Relaxed structures: Pnma LaLuO3(100) on Pm-3m BaSnO3(110)

1 cell of LaLuO3(100) on 2 of BaSnO3(110), with [001] along [1-10]; the film is strained by +0.9% and −0.6% in the plane and −0.1% along its normal. The learned potential PET-MAD placed the film on the substrate, for up to three pairs of terminations. DFT then relaxed up to 6 Å on each side of the interface, with the rest of the substrate held and the rest of the film rigid, and the same atoms of each slab alone.

The interface (14 Ba, 14 La, 14 Lu, 84 O and 14 Sn atoms), relaxed in r2SCAN+rVV10:
140
Lattice="0 5.8312 0 -8.2465 0 0 0 0 53.76" pbc="T T F"
O -6.184 4.471 6.739
O -2.061 4.471 6.739
Ba -8.245 5.684 7.747
Ba -4.122 5.684 7.747
O -8.245 2.621 7.891
O -4.122 2.621 7.891
Sn -6.183 2.974 7.988
Sn -2.06 2.974 7.988
O -6.185 1.304 9.187
O -2.061 1.304 9.187
O -6.188 4.23 9.559
O -2.065 4.23 9.559
O -4.124 0.017 10.818
O -0.001 0.017 10.818
Sn -6.185 5.826 10.822
Sn -2.062 5.826 10.822
Ba -4.126 2.889 10.869
Ba -0.003 2.889 10.869
O -6.185 1.458 12.291
O -2.062 1.458 12.291
O -6.185 4.373 12.291
O -2.062 4.373 12.291
Ba -4.123 0 13.749
Ba 0 0 13.749
Sn -6.185 2.916 13.749
O -4.123 2.916 13.749
Sn -2.062 2.916 13.749
O 0 2.916 13.749
O -6.185 1.458 15.207
O -2.062 1.458 15.207
O -6.185 4.373 15.207
O -2.062 4.373 15.207
Sn -6.185 0 16.665
O -4.123 0 16.665
Sn -2.062 0 16.665
O 0 0 16.665
Ba -4.123 2.916 16.665
Ba 0 2.916 16.665
O -6.185 1.458 18.122
O -2.062 1.458 18.122
O -6.185 4.373 18.122
O -2.062 4.373 18.122
Ba -4.123 0 19.58
Ba 0 0 19.58
Sn -6.185 2.916 19.58
O -4.123 2.916 19.58
Sn -2.062 2.916 19.58
O 0 2.916 19.58
O -6.185 1.458 21.038
O -2.062 1.458 21.038
O -6.185 4.373 21.038
O -2.062 4.373 21.038
O 0 0.066 22.489
Ba -4.124 2.921 22.493
Ba -0.001 2.911 22.485
Sn -6.178 5.829 22.494
O -4.123 5.786 22.485
Sn -2.069 5.83 22.494
O -6.265 4.334 23.898
O -1.981 4.335 23.898
O -6.082 1.419 24.004
O -2.164 1.419 24.004
Ba 0 5.813 25.318
Ba -4.123 0.006 25.444
Sn -6.167 2.926 25.421
Sn -2.079 2.926 25.42
O -4.123 3.146 25.427
O 0 2.643 25.455
O -6.52 4.409 26.75
O -1.726 4.408 26.751
O -5.91 1.677 27.05
O -2.336 1.676 27.05
La 0 2.941 28.12
O -4.123 5.136 28.249
Lu -6.166 5.783 28.365
Lu -2.08 5.784 28.367
La -4.122 2.87 28.5
O 0.001 0.597 28.556
O -6.731 4.077 29.575
O -1.515 4.077 29.576
O -5.67 1.172 30.085
O -2.576 1.174 30.085
O -4.123 3.575 30.96
La -8.243 5.708 31.026
Lu -6.172 2.89 31.302
Lu -2.073 2.891 31.303
La -4.122 0.042 31.542
O -0.001 2.203 31.556
O -6.681 4.652 32.479
O -1.561 4.656 32.478
O -5.68 1.733 33.094
O -2.582 1.741 33.096
La -8.239 2.951 33.979
O -4.118 5.102 33.985
Lu -6.181 5.793 34.268
Lu -2.056 5.793 34.268
O -8.244 0.649 34.552
La -4.12 2.801 34.555
O -6.677 4.018 35.435
O -1.531 4.011 35.437
O -5.658 1.094 36.075
O -2.558 1.103 36.075
O -4.119 3.562 36.957
La -8.243 5.714 36.957
Lu -6.18 2.877 37.241
Lu -2.056 2.876 37.242
La -4.117 0.038 37.53
O -8.241 2.183 37.527
O -1.554 4.648 38.416
O -6.707 4.655 38.416
O -5.68 1.733 39.045
O -2.582 1.741 39.047
La -8.239 2.951 39.93
O -4.118 5.102 39.936
Lu -6.181 5.793 40.219
Lu -2.056 5.793 40.219
O -8.244 0.649 40.503
La -4.12 2.801 40.506
O -6.677 4.018 41.386
O -1.531 4.011 41.388
O -5.658 1.094 42.026
O -2.558 1.103 42.026
La -8.236 5.72 42.87
O -4.111 3.541 42.971
Lu -6.18 2.849 43.223
Lu -2.043 2.85 43.226
La -4.108 0.078 43.536
O -8.234 2.174 43.525
O -6.652 4.7 44.306
O -1.58 4.71 44.298
O -5.636 1.635 44.99
O -2.585 1.637 44.992
La -8.231 2.825 46.027
O -4.11 5.235 45.964
Lu -6.27 5.629 46.128
Lu -1.951 5.632 46.127
La -4.11 2.958 46.371
O -8.232 0.584 46.498
O -6.306 3.685 47.021
O -1.912 3.686 47.014

The strained slab of Pnma LaLuO3(100) alone (14 La, 14 Lu and 42 O atoms), relaxed in r2SCAN+rVV10:
70
Lattice="0 5.8312 0 -8.2465 0 0 0 0 33.6" pbc="T T F"
O -6.049 2.038 7.06
O -2.196 2.039 7.061
O -4.122 5.179 7.569
La 0.001 2.775 7.735
Lu -6.087 0.111 7.942
Lu -2.158 0.111 7.944
La -4.122 2.92 8.036
O -8.246 0.456 8.059
O -6.69 4.118 9.073
O -1.556 4.118 9.074
O -5.721 1.049 9.745
O -2.525 1.051 9.745
O -4.123 3.553 10.533
La -8.243 5.66 10.533
Lu -6.171 2.886 10.828
Lu -2.074 2.888 10.829
O 0 2.207 11.004
La -4.122 0.009 11.165
O -6.689 4.61 12.049
O -1.552 4.612 12.049
O -5.68 1.728 12.645
O -2.582 1.736 12.646
La -8.239 2.946 13.529
O -4.118 5.097 13.536
Lu -6.181 5.788 13.818
Lu -2.056 5.788 13.819
O -8.244 0.644 14.102
La -4.12 2.796 14.105
O -6.677 4.013 14.986
O -1.531 4.006 14.987
O -5.658 1.089 15.625
O -2.558 1.098 15.625
O -4.119 3.557 16.508
La -8.244 5.709 16.507
Lu -6.18 2.872 16.792
Lu -2.056 2.871 16.793
La -4.117 0.033 17.08
O -8.241 2.178 17.077
O -1.554 4.643 17.967
O -6.707 4.65 17.966
O -5.68 1.728 18.596
O -2.582 1.736 18.597
La -8.239 2.946 19.48
O -4.118 5.097 19.486
Lu -6.181 5.788 19.769
Lu -2.056 5.788 19.77
O -8.244 0.644 20.053
La -4.12 2.796 20.056
O -6.677 4.013 20.937
O -1.531 4.006 20.938
O -5.658 1.089 21.576
O -2.558 1.098 21.576
La -8.236 5.715 22.42
O -4.111 3.536 22.521
Lu -6.18 2.844 22.774
Lu -2.043 2.845 22.776
La -4.108 0.072 23.087
O -8.234 2.169 23.075
O -1.58 4.705 23.848
O -6.652 4.695 23.856
O -5.636 1.63 24.541
O -2.585 1.632 24.542
O -4.11 5.23 25.514
La -8.231 2.82 25.578
Lu -6.27 5.624 25.678
Lu -1.952 5.627 25.678
La -4.11 2.953 25.921
O -8.232 0.579 26.048
O -6.306 3.68 26.571
O -1.912 3.681 26.565
